Relaxed structures from a DFT study of these cases:
- a 2-atom Mo cluster on bare Si0.5Ge0.5(100), with buckled dimers (p(2×2))
- a single Mo adatom on bare Si0.5Ge0.5(100), with buckled dimers (p(2×2))
- a 3-atom Mo cluster on bare Si0.5Ge0.5(100), with buckled dimers (p(2×2))
- a 4-atom Mo cluster on bare Si0.5Ge0.5(100), with buckled dimers (p(2×2))
- a 5-atom Mo cluster on bare Si0.5Ge0.5(100), with buckled dimers (p(2×2))
- a 6-atom Mo cluster on bare Si0.5Ge0.5(100), with buckled dimers (p(2×2))

They can include metastable forms and reference structures, such as a clean host or a free molecule. Learned potentials proposed many of the starting structures, and made any amorphous part.

A slab (Ge28H16MoSi28, net moment 2 μB), relaxed in r2SCAN+rVV10 with the first 32 atoms held:
73
Lattice="11.0667 0 0 0 11.0667 0 0 0 28" pbc="T T F"
H 3.598 0.842 2.015
H 9.121 0.841 2.006
H 4.704 1.916 2.021
H 10.257 1.954 2.036
H 0.807 3.582 2.037
H 6.372 3.599 2.017
H 1.93 4.685 2.029
H 7.483 4.721 2.046
H 9.133 6.326 2.044
H 3.584 6.371 2
H 4.724 7.488 2.036
H 10.237 7.505 2.044
H 0.831 9.102 2.049
H 6.342 9.119 2.042
H 1.928 10.234 2.017
H 7.467 10.225 2.018
Ge 2.767 0 2.959
Ge 8.3 0 2.959
Si 0 2.767 2.959
Ge 5.533 2.767 2.959
Ge 2.767 5.533 2.959
Si 8.3 5.533 2.959
Si 0 8.3 2.959
Si 5.533 8.3 2.959
Si 1.383 1.383 4.343
Ge 6.917 1.383 4.343
Si 4.15 4.15 4.343
Ge 9.683 4.15 4.343
Si 1.383 6.917 4.343
Si 6.917 6.917 4.343
Ge 4.15 9.683 4.343
Ge 9.683 9.683 4.343
Si 2.72 2.806 5.68
Si 0.05 5.502 5.698
Ge 5.551 5.515 5.732
Ge 2.77 8.268 5.737
Si 8.24 8.31 5.685
Si 5.532 11.064 5.727
Ge 11.064 0.06 5.759
Ge 8.343 2.736 5.793
Ge 9.631 6.871 6.946
Ge 4.091 1.389 7.018
Si 1.427 9.725 7.017
Si 1.347 4.108 7.14
Si 6.96 4.152 7.087
Si 9.73 1.412 7.249
Ge 4.179 6.91 7.22
Ge 6.891 9.677 7.171
Ge 11.041 8.334 8.222
Si 2.729 0.002 8.404
Ge 5.541 2.775 8.42
Si 8.317 5.524 8.398
Ge 8.302 0.034 8.641
Si 0.043 2.762 8.637
Ge 2.77 5.435 8.597
Si 5.538 8.305 8.637
Ge 1.254 6.964 9.742
Si 7.012 6.876 9.848
Si 9.832 9.639 9.758
Si 4.052 9.725 9.846
Si 1.517 1.348 9.907
Ge 9.577 4.17 9.935
Ge 6.929 1.498 10.065
Ge 4.111 4.011 10.076
Si 4.795 0.694 10.687
Si 6.238 4.836 10.691
Si 0.534 10.641 11.106
Si 10.465 6.036 11.171
Ge 8.575 8.014 11.295
Ge 2.471 8.66 11.323
Mo 11.052 8.337 11.527
Ge 3.119 2.252 11.565
Ge 7.892 3.25 11.586

A slab (Ge28H16MoSi28, net moment 2 μB), relaxed in r2SCAN+rVV10 with the first 32 atoms held:
73
Lattice="11.0667 0 0 0 11.0667 0 0 0 28" pbc="T T F"
H 3.598 0.842 2.015
H 9.121 0.841 2.006
H 4.704 1.916 2.021
H 10.257 1.954 2.036
H 0.807 3.582 2.037
H 6.372 3.599 2.017
H 1.93 4.685 2.029
H 7.483 4.721 2.046
H 9.133 6.326 2.044
H 3.584 6.371 2
H 4.724 7.488 2.036
H 10.237 7.505 2.044
H 0.831 9.102 2.049
H 6.342 9.119 2.042
H 1.928 10.234 2.017
H 7.467 10.225 2.018
Ge 2.767 0 2.959
Ge 8.3 0 2.959
Si 0 2.767 2.959
Ge 5.533 2.767 2.959
Ge 2.767 5.533 2.959
Si 8.3 5.533 2.959
Si 0 8.3 2.959
Si 5.533 8.3 2.959
Si 1.383 1.383 4.343
Ge 6.917 1.383 4.343
Si 4.15 4.15 4.343
Ge 9.683 4.15 4.343
Si 1.383 6.917 4.343
Si 6.917 6.917 4.343
Ge 4.15 9.683 4.343
Ge 9.683 9.683 4.343
Si 2.729 2.807 5.682
Si 0.06 5.507 5.698
Ge 5.521 5.539 5.716
Si 8.26 8.309 5.687
Si 5.538 11.065 5.714
Ge 0.012 0.027 5.762
Ge 8.339 2.727 5.78
Ge 2.749 8.278 5.751
Ge 4.105 1.382 7.015
Si 6.917 4.142 7.026
Ge 9.699 6.922 6.97
Si 1.38 4.139 7.145
Si 1.399 9.694 7.088
Si 9.729 1.389 7.219
Ge 4.157 6.915 7.236
Ge 6.896 9.68 7.154
Si 8.271 5.551 8.25
Si 2.743 0.003 8.405
Ge 5.513 2.82 8.392
Ge 11.058 8.304 8.416
Si 0.101 2.699 8.569
Si 5.49 8.38 8.633
Ge 8.348 11.053 8.613
Ge 2.714 5.509 8.658
Ge 9.648 4.219 9.657
Si 6.921 6.81 9.651
Si 1.499 1.304 9.917
Ge 6.849 1.423 9.941
Si 3.967 9.695 9.921
Si 9.808 9.667 9.923
Ge 4.102 3.987 10.019
Ge 1.422 7.121 10.023
Si 4.712 0.683 10.684
Si 10.614 6.033 11.044
Si 5.924 5.143 11.069
Si 0.601 10.522 11.051
Ge 8.725 7.972 11.24
Ge 7.812 3.184 11.347
Mo 8.272 5.596 11.384
Ge 3.097 2.267 11.544
Ge 2.373 8.826 11.619

A slab (Ge28H16MoSi28), relaxed in r2SCAN+rVV10 with the first 32 atoms held:
73
Lattice="11.0667 0 0 0 11.0667 0 0 0 28" pbc="T T F"
H 3.598 0.842 2.015
H 9.121 0.841 2.006
H 4.704 1.916 2.021
H 10.257 1.954 2.036
H 0.807 3.582 2.037
H 6.372 3.599 2.017
H 1.93 4.685 2.029
H 7.483 4.721 2.046
H 9.133 6.326 2.044
H 3.584 6.371 2
H 4.724 7.488 2.036
H 10.237 7.505 2.044
H 0.831 9.102 2.049
H 6.342 9.119 2.042
H 1.928 10.234 2.017
H 7.467 10.225 2.018
Ge 2.767 0 2.959
Ge 8.3 0 2.959
Si 0 2.767 2.959
Ge 5.533 2.767 2.959
Ge 2.767 5.533 2.959
Si 8.3 5.533 2.959
Si 0 8.3 2.959
Si 5.533 8.3 2.959
Si 1.383 1.383 4.343
Ge 6.917 1.383 4.343
Si 4.15 4.15 4.343
Ge 9.683 4.15 4.343
Si 1.383 6.917 4.343
Si 6.917 6.917 4.343
Ge 4.15 9.683 4.343
Ge 9.683 9.683 4.343
Ge 11.04 0.055 5.75
Si 2.708 2.837 5.654
Si 0.038 5.519 5.713
Ge 5.548 5.524 5.734
Ge 2.769 8.248 5.725
Si 8.245 8.314 5.706
Si 5.573 11.039 5.704
Ge 8.346 2.728 5.808
Ge 4.145 1.426 6.893
Ge 9.657 6.914 7.006
Si 1.38 9.676 6.969
Si 1.344 4.115 7.147
Si 6.948 4.153 7.088
Ge 4.194 6.934 7.238
Ge 6.889 9.675 7.219
Si 9.73 1.388 7.281
Si 2.778 11.063 8.133
Ge 5.547 2.731 8.388
Si 8.278 5.552 8.398
Ge 11.047 8.376 8.377
Ge 2.731 5.491 8.58
Si 0.076 2.738 8.657
Si 5.502 8.335 8.729
Ge 8.346 11.05 8.707
Si 1.535 1.126 9.7
Si 4 9.935 9.719
Ge 9.584 4.155 9.922
Si 7.043 6.927 9.91
Ge 1.341 6.999 9.926
Ge 6.908 1.52 10.024
Ge 4.168 4.066 9.961
Si 9.716 9.52 9.998
Si 6.283 4.868 10.695
Si 10.291 6.275 10.705
Si 0.425 10.583 11.111
Si 5.075 0.465 11.16
Ge 2.296 8.673 11.442
Ge 3.229 2.376 11.476
Ge 8.674 7.877 11.518
Ge 7.881 3.261 11.572
Mo 2.749 11.06 11.588

A slab (Ge28H16MoSi28), relaxed in r2SCAN+rVV10 with the first 32 atoms held:
73
Lattice="11.0667 0 0 0 11.0667 0 0 0 28" pbc="T T F"
H 3.598 0.842 2.015
H 9.121 0.841 2.006
H 4.704 1.916 2.021
H 10.257 1.954 2.036
H 0.807 3.582 2.037
H 6.372 3.599 2.017
H 1.93 4.685 2.029
H 7.483 4.721 2.046
H 9.133 6.326 2.044
H 3.584 6.371 2
H 4.724 7.488 2.036
H 10.237 7.505 2.044
H 0.831 9.102 2.049
H 6.342 9.119 2.042
H 1.928 10.234 2.017
H 7.467 10.225 2.018
Ge 2.767 0 2.959
Ge 8.3 0 2.959
Si 0 2.767 2.959
Ge 5.533 2.767 2.959
Ge 2.767 5.533 2.959
Si 8.3 5.533 2.959
Si 0 8.3 2.959
Si 5.533 8.3 2.959
Si 1.383 1.383 4.343
Ge 6.917 1.383 4.343
Si 4.15 4.15 4.343
Ge 9.683 4.15 4.343
Si 1.383 6.917 4.343
Si 6.917 6.917 4.343
Ge 4.15 9.683 4.343
Ge 9.683 9.683 4.343
Si 2.728 2.8 5.678
Si 0.047 5.521 5.685
Ge 5.541 5.521 5.719
Ge 2.747 8.292 5.748
Si 8.264 8.309 5.678
Si 5.54 11.055 5.729
Ge 0.002 0.035 5.764
Ge 8.334 2.729 5.79
Ge 4.097 1.381 7.031
Ge 9.656 6.892 6.974
Si 1.365 4.144 7.1
Si 6.933 4.146 7.073
Si 1.386 9.701 7.09
Si 9.71 1.372 7.232
Ge 4.161 6.911 7.198
Ge 6.933 9.679 7.158
Ge 5.553 2.74 8.408
Si 8.29 5.527 8.368
Ge 11.021 8.32 8.385
Si 2.735 11.043 8.417
Si 11.064 2.813 8.523
Ge 2.697 5.517 8.582
Si 5.613 8.237 8.584
Ge 8.334 0.005 8.682
Si 4.38 9.895 9.669
Si 1.595 1.656 9.78
Ge 4.199 4.146 9.942
Ge 9.582 4.162 9.912
Si 7.1 6.915 9.885
Ge 6.891 1.5 10.031
Ge 1.376 7.042 9.985
Si 9.644 9.482 9.951
Si 10.326 6.283 10.64
Si 6.321 4.882 10.67
Si 0.541 10.215 10.933
Mo 2.665 11.009 11.009
Si 5.11 0.466 11.265
Ge 2.902 8.495 11.334
Ge 3.322 2.399 11.397
Ge 8.681 7.854 11.526
Ge 7.895 3.244 11.561

A slab (Ge28H16MoSi28), relaxed in PBEsol with the first 32 atoms held:
73
Lattice="11.0667 0 0 0 11.0667 0 0 0 28" pbc="T T F"
H 3.598 0.842 2.015
H 9.121 0.841 2.006
H 4.704 1.916 2.021
H 10.257 1.954 2.036
H 0.807 3.582 2.037
H 6.372 3.599 2.017
H 1.93 4.685 2.029
H 7.483 4.721 2.046
H 9.133 6.326 2.044
H 3.584 6.371 2
H 4.724 7.488 2.036
H 10.237 7.505 2.044
H 0.831 9.102 2.049
H 6.342 9.119 2.042
H 1.928 10.234 2.017
H 7.467 10.225 2.018
Ge 2.767 0 2.959
Ge 8.3 0 2.959
Si 0 2.767 2.959
Ge 5.533 2.767 2.959
Ge 2.767 5.533 2.959
Si 8.3 5.533 2.959
Si 0 8.3 2.959
Si 5.533 8.3 2.959
Si 1.383 1.383 4.343
Ge 6.917 1.383 4.343
Si 4.15 4.15 4.343
Ge 9.683 4.15 4.343
Si 1.383 6.917 4.343
Si 6.917 6.917 4.343
Ge 4.15 9.683 4.343
Ge 9.683 9.683 4.343
Ge 0.011 0.025 5.745
Si 5.539 0 5.711
Si 2.718 2.826 5.678
Si 0.046 5.518 5.704
Ge 5.552 5.51 5.738
Ge 2.76 8.263 5.734
Si 8.266 8.288 5.682
Ge 8.323 2.753 5.802
Ge 4.123 1.419 7.004
Ge 9.654 6.89 7.009
Si 1.388 4.176 7.143
Si 6.961 4.176 7.132
Si 1.418 9.697 7.05
Ge 6.896 9.66 7.127
Si 9.738 1.384 7.189
Ge 4.131 6.877 7.218
Si 2.773 -0.001 8.372
Ge 5.527 2.815 8.448
Si 8.287 5.577 8.434
Ge 0.035 8.286 8.355
Si 0.12 2.693 8.505
Ge 8.319 0.004 8.567
Si 5.449 8.374 8.565
Ge 2.701 5.518 8.705
Si 6.656 6.772 9.731
Ge 9.558 3.891 9.773
Si 9.84 9.72 9.844
Si 1.587 1.411 9.879
Si 3.995 9.712 9.881
Ge 6.937 1.452 9.997
Ge 4.111 4 10.055
Ge 1.299 7.064 10.059
Si 4.769 0.708 10.616
Si 0.862 10.396 10.554
Mo 8.311 5.653 10.995
Ge 9.312 7.777 11.072
Si 5.884 5.11 11.234
Si 10.808 5.584 11.216
Ge 2.4 8.799 11.542
Ge 3.145 2.255 11.586
Ge 7.627 3.238 11.568

A slab (Ge28H16MoSi28), relaxed in rev-vdW-DF2 with the first 32 atoms held:
73
Lattice="11.0667 0 0 0 11.0667 0 0 0 28" pbc="T T F"
H 3.598 0.842 2.015
H 9.121 0.841 2.006
H 4.704 1.916 2.021
H 10.257 1.954 2.036
H 0.807 3.582 2.037
H 6.372 3.599 2.017
H 1.93 4.685 2.029
H 7.483 4.721 2.046
H 9.133 6.326 2.044
H 3.584 6.371 2
H 4.724 7.488 2.036
H 10.237 7.505 2.044
H 0.831 9.102 2.049
H 6.342 9.119 2.042
H 1.928 10.234 2.017
H 7.467 10.225 2.018
Ge 2.767 0 2.959
Ge 8.3 0 2.959
Si 0 2.767 2.959
Ge 5.533 2.767 2.959
Ge 2.767 5.533 2.959
Si 8.3 5.533 2.959
Si 0 8.3 2.959
Si 5.533 8.3 2.959
Si 1.383 1.383 4.343
Ge 6.917 1.383 4.343
Si 4.15 4.15 4.343
Ge 9.683 4.15 4.343
Si 1.383 6.917 4.343
Si 6.917 6.917 4.343
Ge 4.15 9.683 4.343
Ge 9.683 9.683 4.343
Si 5.539 0.003 5.726
Si 2.73 2.812 5.692
Si 0.05 5.516 5.725
Si 8.271 8.28 5.713
Ge 0.009 0.028 5.77
Ge 8.327 2.748 5.82
Ge 5.55 5.518 5.755
Ge 2.739 8.276 5.763
Ge 4.102 1.381 7.052
Ge 9.671 6.885 7.073
Si 1.38 9.69 7.115
Si 9.733 1.394 7.231
Si 6.933 4.143 7.155
Si 1.391 4.157 7.155
Ge 6.907 9.684 7.157
Ge 4.149 6.909 7.254
Si 2.722 11.063 8.437
Ge 5.505 2.797 8.503
Si 8.261 5.542 8.461
Ge 11.065 8.299 8.489
Ge 8.344 0.008 8.645
Si 0.148 2.671 8.553
Si 5.44 8.443 8.625
Ge 2.713 5.511 8.713
Si 6.681 6.794 9.695
Ge 9.687 4.012 9.842
Si 1.518 1.321 9.963
Si 3.95 9.729 9.964
Si 9.852 9.752 9.976
Ge 6.914 1.437 10.086
Ge 4.08 3.993 10.12
Ge 1.458 7.139 10.118
Si 4.735 0.714 10.75
Mo 8.283 5.65 11.135
Si 10.705 5.91 11.122
Ge 8.828 7.97 11.206
Si 0.625 10.573 11.166
Si 5.836 5.219 11.263
Ge 7.672 3.245 11.644
Ge 3.064 2.27 11.679
Ge 2.424 8.85 11.758

A slab (Ge28H16Mo2Si28), relaxed in r2SCAN+rVV10 with the first 32 atoms held:
74
Lattice="11.0667 0 0 0 11.0667 0 0 0 28" pbc="T T F"
H 3.598 0.842 2.015
H 9.121 0.841 2.006
H 4.704 1.916 2.021
H 10.257 1.954 2.036
H 0.807 3.582 2.037
H 6.372 3.599 2.017
H 1.93 4.685 2.029
H 7.483 4.721 2.046
H 9.133 6.326 2.044
H 3.584 6.371 2
H 4.724 7.488 2.036
H 10.237 7.505 2.044
H 0.831 9.102 2.049
H 6.342 9.119 2.042
H 1.928 10.234 2.017
H 7.467 10.225 2.018
Ge 2.767 0 2.959
Ge 8.3 0 2.959
Si 0 2.767 2.959
Ge 5.533 2.767 2.959
Ge 2.767 5.533 2.959
Si 8.3 5.533 2.959
Si 0 8.3 2.959
Si 5.533 8.3 2.959
Si 1.383 1.383 4.343
Ge 6.917 1.383 4.343
Si 4.15 4.15 4.343
Ge 9.683 4.15 4.343
Si 1.383 6.917 4.343
Si 6.917 6.917 4.343
Ge 4.15 9.683 4.343
Ge 9.683 9.683 4.343
Si 5.522 0.008 5.713
Si 2.71 2.823 5.672
Si 0.042 5.524 5.707
Ge 5.561 5.502 5.726
Ge 2.744 8.27 5.749
Si 8.252 8.308 5.677
Ge 0.029 0.018 5.77
Ge 8.339 2.749 5.794
Ge 4.09 1.412 6.99
Ge 9.644 6.907 6.978
Si 1.354 4.139 7.134
Si 6.948 4.146 7.112
Si 1.429 9.698 7.111
Ge 6.884 9.675 7.128
Si 9.798 1.446 7.195
Ge 4.12 6.836 7.188
Ge 5.545 2.737 8.419
Si 8.3 5.566 8.401
Ge 11.026 8.304 8.408
Si 2.81 11.062 8.407
Ge 8.393 0.08 8.546
Si 0.088 2.77 8.614
Si 5.446 8.258 8.555
Ge 2.725 5.433 8.655
Si 1.57 1.376 9.895
Ge 9.586 4.138 9.902
Si 6.983 6.903 9.876
Si 4.101 9.762 9.88
Ge 6.862 1.444 10.013
Ge 1.421 7.046 9.999
Si 9.682 9.59 9.98
Ge 4.086 3.926 10.067
Mo 6.924 9.615 10.269
Si 0.721 10.404 10.608
Si 6.19 4.831 10.652
Si 10.405 6.206 10.703
Si 5.125 0.295 11.376
Ge 2.419 8.842 11.45
Ge 7.853 3.231 11.508
Ge 3.242 2.103 11.608
Ge 8.704 7.841 11.551
Mo 6.741 9.618 12.409

A slab (Ge28H16Mo2Si28, net moment 2 μB), relaxed in r2SCAN+rVV10 with the first 32 atoms held:
74
Lattice="11.0667 0 0 0 11.0667 0 0 0 28" pbc="T T F"
H 3.598 0.842 2.015
H 9.121 0.841 2.006
H 4.704 1.916 2.021
H 10.257 1.954 2.036
H 0.807 3.582 2.037
H 6.372 3.599 2.017
H 1.93 4.685 2.029
H 7.483 4.721 2.046
H 9.133 6.326 2.044
H 3.584 6.371 2
H 4.724 7.488 2.036
H 10.237 7.505 2.044
H 0.831 9.102 2.049
H 6.342 9.119 2.042
H 1.928 10.234 2.017
H 7.467 10.225 2.018
Ge 2.767 0 2.959
Ge 8.3 0 2.959
Si 0 2.767 2.959
Ge 5.533 2.767 2.959
Ge 2.767 5.533 2.959
Si 8.3 5.533 2.959
Si 0 8.3 2.959
Si 5.533 8.3 2.959
Si 1.383 1.383 4.343
Ge 6.917 1.383 4.343
Si 4.15 4.15 4.343
Ge 9.683 4.15 4.343
Si 1.383 6.917 4.343
Si 6.917 6.917 4.343
Ge 4.15 9.683 4.343
Ge 9.683 9.683 4.343
Si 5.541 0.005 5.691
Si 2.714 2.805 5.686
Si 0.048 5.5 5.708
Ge 5.543 5.525 5.743
Ge 2.752 8.271 5.747
Si 8.269 8.304 5.661
Ge 11.057 0.055 5.764
Ge 8.342 2.739 5.806
Ge 4.133 1.4 6.997
Ge 9.64 6.882 6.974
Si 1.402 9.71 7.048
Si 6.92 4.134 7.101
Ge 6.974 9.747 7.08
Si 1.334 4.101 7.16
Si 9.739 1.413 7.263
Ge 4.103 6.86 7.255
Ge 11.021 8.338 8.323
Si 2.735 0.033 8.351
Ge 5.51 2.774 8.432
Si 8.29 5.528 8.399
Si 5.603 8.361 8.459
Ge 8.331 0.06 8.669
Si 0.049 2.735 8.684
Ge 2.694 5.387 8.694
Si 3.985 9.665 9.739
Si 6.859 6.79 9.775
Si 1.555 1.283 9.949
Ge 1.205 6.945 9.925
Si 9.734 9.582 9.895
Ge 6.804 1.474 10.031
Ge 9.447 4.061 10.009
Ge 4.11 3.9 10.084
Si 10.15 6.201 10.724
Mo 6.158 9.023 10.897
Si 0.613 10.425 10.933
Si 5.075 0.227 11.182
Si 5.809 5.192 11.242
Mo 4.623 7.435 11.172
Ge 8.55 7.973 11.31
Ge 2.302 8.671 11.338
Ge 3.26 2.027 11.602
Ge 7.609 3.34 11.589

A slab (Ge28H16Mo2Si28, net moment 2 μB), relaxed in r2SCAN+rVV10 with the first 32 atoms held:
74
Lattice="11.0667 0 0 0 11.0667 0 0 0 28" pbc="T T F"
H 3.598 0.842 2.015
H 9.121 0.841 2.006
H 4.704 1.916 2.021
H 10.257 1.954 2.036
H 0.807 3.582 2.037
H 6.372 3.599 2.017
H 1.93 4.685 2.029
H 7.483 4.721 2.046
H 9.133 6.326 2.044
H 3.584 6.371 2
H 4.724 7.488 2.036
H 10.237 7.505 2.044
H 0.831 9.102 2.049
H 6.342 9.119 2.042
H 1.928 10.234 2.017
H 7.467 10.225 2.018
Ge 2.767 0 2.959
Ge 8.3 0 2.959
Si 0 2.767 2.959
Ge 5.533 2.767 2.959
Ge 2.767 5.533 2.959
Si 8.3 5.533 2.959
Si 0 8.3 2.959
Si 5.533 8.3 2.959
Si 1.383 1.383 4.343
Ge 6.917 1.383 4.343
Si 4.15 4.15 4.343
Ge 9.683 4.15 4.343
Si 1.383 6.917 4.343
Si 6.917 6.917 4.343
Ge 4.15 9.683 4.343
Ge 9.683 9.683 4.343
Si 2.715 2.808 5.685
Si 0.051 5.5 5.71
Ge 5.529 5.531 5.733
Si 8.278 8.296 5.664
Si 5.547 11.066 5.688
Ge 11.06 0.055 5.767
Ge 8.338 2.741 5.802
Ge 2.748 8.275 5.751
Ge 4.12 1.379 6.984
Ge 9.653 6.884 6.987
Si 6.906 4.141 7.079
Si 1.389 9.701 7.062
Ge 6.978 9.737 7.077
Si 1.346 4.109 7.167
Si 9.747 1.429 7.259
Ge 4.103 6.864 7.259
Si 2.729 0.026 8.353
Ge 5.493 2.778 8.401
Si 8.273 5.514 8.361
Ge 11.042 8.311 8.359
Si 5.597 8.372 8.467
Ge 8.373 0.033 8.648
Si 0.057 2.746 8.688
Ge 2.689 5.407 8.714
Si 4.01 9.695 9.749
Si 6.883 6.797 9.757
Ge 9.556 4.228 9.949
Si 9.748 9.562 9.916
Si 1.564 1.29 9.952
Ge 6.758 1.384 9.961
Ge 1.199 6.944 9.972
Ge 4.094 3.875 10.068
Mo 6.207 9.016 10.9
Si 0.64 10.418 10.921
Si 10.31 6.172 11.148
Si 5.088 0.204 11.245
Ge 7.562 3.418 11.176
Si 5.788 5.188 11.215
Mo 4.65 7.457 11.166
Ge 8.562 7.943 11.3
Ge 2.34 8.687 11.33
Ge 3.264 2.025 11.619

A slab (Ge28H16Mo2Si28), relaxed in r2SCAN+rVV10 with the first 32 atoms held:
74
Lattice="11.0667 0 0 0 11.0667 0 0 0 28" pbc="T T F"
H 3.598 0.842 2.015
H 9.121 0.841 2.006
H 4.704 1.916 2.021
H 10.257 1.954 2.036
H 0.807 3.582 2.037
H 6.372 3.599 2.017
H 1.93 4.685 2.029
H 7.483 4.721 2.046
H 9.133 6.326 2.044
H 3.584 6.371 2
H 4.724 7.488 2.036
H 10.237 7.505 2.044
H 0.831 9.102 2.049
H 6.342 9.119 2.042
H 1.928 10.234 2.017
H 7.467 10.225 2.018
Ge 2.767 0 2.959
Ge 8.3 0 2.959
Si 0 2.767 2.959
Ge 5.533 2.767 2.959
Ge 2.767 5.533 2.959
Si 8.3 5.533 2.959
Si 0 8.3 2.959
Si 5.533 8.3 2.959
Si 1.383 1.383 4.343
Ge 6.917 1.383 4.343
Si 4.15 4.15 4.343
Ge 9.683 4.15 4.343
Si 1.383 6.917 4.343
Si 6.917 6.917 4.343
Ge 4.15 9.683 4.343
Ge 9.683 9.683 4.343
Si 5.532 0.009 5.717
Si 2.728 2.793 5.679
Si 0.023 5.528 5.705
Ge 5.562 5.504 5.713
Ge 2.75 8.282 5.729
Si 8.272 8.3 5.694
Ge 11.062 0.047 5.761
Ge 8.351 2.72 5.792
Ge 4.111 1.394 7.039
Ge 9.642 6.889 7.036
Si 1.401 9.702 7.043
Si 1.289 4.071 7.096
Si 6.961 4.14 7.067
Ge 6.97 9.756 7.137
Ge 4.182 6.915 7.169
Si 9.727 1.387 7.258
Ge 5.522 2.829 8.418
Si 8.228 5.545 8.414
Ge 11.047 8.367 8.376
Si 2.729 11.049 8.386
Ge 2.673 5.413 8.523
Si 0.017 2.747 8.638
Si 5.626 8.368 8.557
Ge 8.358 0.028 8.716
Si 1.502 1.313 9.89
Ge 9.52 4.146 9.949
Si 6.981 6.883 9.903
Si 4.066 9.73 9.856
Ge 4.184 4.084 10.033
Ge 1.351 7.032 9.966
Si 9.748 9.555 9.988
Ge 6.943 1.588 10.067
Mo 4.173 6.951 10.225
Si 4.832 0.732 10.662
Si 10.279 6.256 10.682
Si 0.56 10.537 11.029
Si 5.911 5.274 11.406
Ge 8.656 7.888 11.444
Ge 3.139 2.277 11.482
Ge 2.373 8.834 11.531
Ge 7.754 3.412 11.641
Mo 4.264 7.038 12.368

A slab (Ge28H16Mo2Si28), relaxed in r2SCAN+rVV10 with the first 32 atoms held:
74
Lattice="11.0667 0 0 0 11.0667 0 0 0 28" pbc="T T F"
H 3.598 0.842 2.015
H 9.121 0.841 2.006
H 4.704 1.916 2.021
H 10.257 1.954 2.036
H 0.807 3.582 2.037
H 6.372 3.599 2.017
H 1.93 4.685 2.029
H 7.483 4.721 2.046
H 9.133 6.326 2.044
H 3.584 6.371 2
H 4.724 7.488 2.036
H 10.237 7.505 2.044
H 0.831 9.102 2.049
H 6.342 9.119 2.042
H 1.928 10.234 2.017
H 7.467 10.225 2.018
Ge 2.767 0 2.959
Ge 8.3 0 2.959
Si 0 2.767 2.959
Ge 5.533 2.767 2.959
Ge 2.767 5.533 2.959
Si 8.3 5.533 2.959
Si 0 8.3 2.959
Si 5.533 8.3 2.959
Si 1.383 1.383 4.343
Ge 6.917 1.383 4.343
Si 4.15 4.15 4.343
Ge 9.683 4.15 4.343
Si 1.383 6.917 4.343
Si 6.917 6.917 4.343
Ge 4.15 9.683 4.343
Ge 9.683 9.683 4.343
Si 5.517 0 5.716
Si 2.736 2.808 5.68
Si 0.036 5.539 5.706
Ge 5.532 5.532 5.719
Ge 2.772 8.258 5.747
Si 8.265 8.286 5.689
Ge 0.021 0.02 5.756
Ge 8.334 2.739 5.778
Ge 4.089 1.376 7.038
Si 6.935 4.158 7.045
Ge 9.662 6.91 7.037
Si 1.419 4.203 7.109
Ge 6.807 9.588 7.121
Si 1.417 9.675 7.061
Si 9.729 1.387 7.191
Ge 4.173 6.901 7.247
Ge 5.528 2.814 8.383
Si 8.229 5.546 8.373
Ge 11.03 8.384 8.419
Si 2.711 11.053 8.412
Si 0.121 2.812 8.499
Ge 8.269 10.958 8.524
Ge 2.743 5.52 8.688
Si 5.508 8.277 8.708
Si 1.459 1.335 9.887
Ge 9.627 4.228 9.858
Si 7.039 6.866 9.916
Si 3.979 9.7 9.916
Ge 6.904 1.486 9.974
Ge 4.201 4.031 10.036
Ge 1.427 7.148 10.044
Si 9.744 9.638 10
Mo 9.744 1.388 10.214
Si 4.763 0.672 10.657
Si 10.377 6.358 10.684
Si 6.132 5.022 11.096
Ge 8.684 7.918 11.445
Si 0.368 10.753 11.364
Ge 3.126 2.264 11.481
Ge 7.906 3.263 11.562
Ge 2.272 8.965 11.588
Mo 9.773 1.408 12.361

A slab (Ge28H16Mo2Si28), relaxed in r2SCAN+rVV10 with the first 32 atoms held:
74
Lattice="11.0667 0 0 0 11.0667 0 0 0 28" pbc="T T F"
H 3.598 0.842 2.015
H 9.121 0.841 2.006
H 4.704 1.916 2.021
H 10.257 1.954 2.036
H 0.807 3.582 2.037
H 6.372 3.599 2.017
H 1.93 4.685 2.029
H 7.483 4.721 2.046
H 9.133 6.326 2.044
H 3.584 6.371 2
H 4.724 7.488 2.036
H 10.237 7.505 2.044
H 0.831 9.102 2.049
H 6.342 9.119 2.042
H 1.928 10.234 2.017
H 7.467 10.225 2.018
Ge 2.767 0 2.959
Ge 8.3 0 2.959
Si 0 2.767 2.959
Ge 5.533 2.767 2.959
Ge 2.767 5.533 2.959
Si 8.3 5.533 2.959
Si 0 8.3 2.959
Si 5.533 8.3 2.959
Si 1.383 1.383 4.343
Ge 6.917 1.383 4.343
Si 4.15 4.15 4.343
Ge 9.683 4.15 4.343
Si 1.383 6.917 4.343
Si 6.917 6.917 4.343
Ge 4.15 9.683 4.343
Ge 9.683 9.683 4.343
Si 2.735 2.812 5.672
Si 0.06 5.529 5.721
Ge 5.51 5.552 5.725
Ge 2.763 8.252 5.728
Si 8.238 8.332 5.702
Si 5.542 11.063 5.713
Ge 0.002 0.017 5.761
Ge 8.352 2.711 5.775
Ge 4.134 1.41 7.002
Si 6.898 4.116 7.003
Ge 9.7 6.979 6.997
Si 1.457 9.7 7.044
Si 1.391 4.138 7.123
Si 9.722 1.361 7.216
Ge 6.882 9.704 7.183
Ge 4.123 6.912 7.251
Si 8.33 5.429 8.248
Ge 5.508 2.829 8.434
Si 2.807 11.058 8.371
Si 0.093 2.708 8.484
Ge 0.083 8.439 8.53
Si 5.5 8.334 8.622
Ge 8.292 0.052 8.668
Ge 2.667 5.508 8.685
Si 6.832 6.683 9.664
Si 1.489 1.309 9.813
Ge 9.659 4.087 9.799
Mo 9.333 6.991 9.925
Si 4.005 9.683 9.907
Ge 4.111 4.023 10.043
Ge 6.892 1.571 10.06
Si 9.517 9.636 10.119
Ge 1.257 6.925 10.21
Si 0.616 10.326 10.546
Si 4.766 0.688 10.662
Si 5.996 5.103 11.128
Si 10.673 5.588 11.433
Ge 3.078 2.22 11.501
Ge 7.964 3.375 11.523
Ge 2.288 8.841 11.521
Mo 8.122 6.181 11.808
Ge 8.286 8.6 11.97
